Relaxed structures from a DFT study of the aqueous cleavage of the Si-H bond of Si(SiH3)(PH2)(OH)-H (a cluster model of silicon with phosphorus) by F⁻; 3 further explicit waters

They can include metastable forms and fragments. Learned potentials proposed many of the starting structures.

The reactants' complex (1 F, 13 H, 4 O, 1 P and 2 Si atoms, charge -1, singlet), relaxed in B3LYP-D4 in a continuum of water:
21
pbc="F F F"
O 1.476 1.702 -0.596
Si 0.771 1.775 0.892
Si 1.746 0.286 2.429
P -1.472 1.403 0.747
H 0.928 3.173 1.377
F 0.931 -0.299 -2.007
O 0.325 -2.373 -0.562
O -2.358 -2.072 -1.353
O -1.511 0.232 -2.761
H 1.286 0.887 -1.171
H 1.148 0.485 3.777
H 3.221 0.459 2.543
H 1.482 -1.12 2.015
H -1.396 -0.01 0.863
H -1.686 1.626 2.136
H 0.511 -2.143 0.361
H 0.605 -1.573 -1.089
H -2.196 -1.253 -1.87
H -1.468 -2.27 -0.984
H -0.564 0.07 -2.492
H -1.78 1.014 -2.255

The products' complex (1 F, 13 H, 4 O, 1 P and 2 Si atoms, charge -1, singlet), relaxed in B3LYP-D4 in a continuum of water:
21
pbc="F F F"
O 0.091 -1.178 0.566
Si 1.566 -0.608 0.449
Si 1.875 1.457 1.544
P 2.282 -0.568 -1.714
H -0.701 1.521 -1.429
F 2.661 -1.627 1.159
O -3.539 -0.831 -0.411
O -1.908 0.137 1.677
O -1.255 -2.036 -1.533
H -0.698 -1.718 -0.758
H 1.032 2.499 0.896
H 1.492 1.397 2.983
H 3.292 1.911 1.469
H 1.458 0.534 -2.071
H 3.437 0.225 -1.466
H -3.07 -0.432 0.356
H -2.812 -1.275 -0.902
H -1.112 -0.33 1.279
H -1.734 1.081 1.55
H -0.912 -1.551 -2.299
H -1.446 1.391 -1.345

An intermediate (1 F, 13 H, 4 O, 1 P and 2 Si atoms, charge -1, singlet), relaxed in B3LYP-D4 in a continuum of water:
21
pbc="F F F"
O -1.239 0.99 -0.886
Si -1.628 0.118 0.532
Si 0 -1.243 1.549
P -2.464 -1.661 -0.878
H -2.985 0.229 1.145
F -1.125 1.555 1.505
O 0.77 -0.158 -2.348
O 1.401 2.587 1.084
O 2.674 0.689 -0.549
H -0.893 1.878 -0.704
H -0.67 -2.367 2.268
H 0.88 -1.867 0.522
H 0.903 -0.586 2.543
H -1.258 -2.31 -1.272
H -2.74 -2.582 0.172
H -0.01 0.233 -1.88
H 0.634 -1.116 -2.29
H 0.511 2.226 1.27
H 1.829 1.915 0.506
H 3.378 1.114 -1.061
H 2.033 0.356 -1.225

An intermediate (1 F, 13 H, 4 O, 1 P and 2 Si atoms, charge -1, singlet), relaxed in B3LYP-D4 in a continuum of water:
21
pbc="F F F"
O 0.604 -0.491 0.749
Si -0.665 -1.115 -0.069
Si -0.145 -3.311 -0.706
P -2.579 -0.808 1.092
H -0.493 3.172 0.244
F -0.878 -0.25 -1.447
O 1.01 2.762 -1.658
O 2.636 0.622 -0.947
O 0.27 1.746 2.003
H 0.473 0.373 1.276
H -0.01 -4.149 0.514
H -1.24 -3.858 -1.548
H 1.129 -3.36 -1.472
H -2.252 -1.814 2.043
H -3.338 -1.678 0.26
H 0.393 2.947 -0.867
H 1.484 3.596 -1.794
H 2.041 0.141 -0.341
H 2.101 1.406 -1.215
H -0.073 2.382 1.253
H -0.467 1.687 2.631

A reactant or product on its own (7 H, 1 O, 1 P and 2 Si atoms, singlet), relaxed in B3LYP-D4 in a continuum of water:
11
pbc="F F F"
O -1.506 -0.118 1.108
Si 0.086 -0.222 0.619
Si 0.532 1.762 -0.55
P 0.553 -2.002 -0.704
H -1.89 -0.876 1.577
H 0.977 -0.358 1.804
H 1.969 1.801 -0.93
H 0.224 2.951 0.287
H -0.291 1.823 -1.787
H -0.563 -1.811 -1.563
H -0.093 -2.95 0.138

A reactant or product on its own (1 F, 6 H, 1 O, 1 P and 2 Si atoms, singlet), relaxed in B3LYP-D4 in a continuum of water:
11
pbc="F F F"
O 0.524 0.819 -1.832
Si -0.033 0.702 -0.288
F 0.188 2.151 0.442
Si 1.307 -0.87 0.821
P -2.267 0.388 -0.28
H 0.008 1.296 -2.501
H 2.743 -0.498 0.733
H 1.101 -2.202 0.197
H 0.899 -0.93 2.248
H -2.153 -0.978 -0.658
H -2.318 0.123 1.116
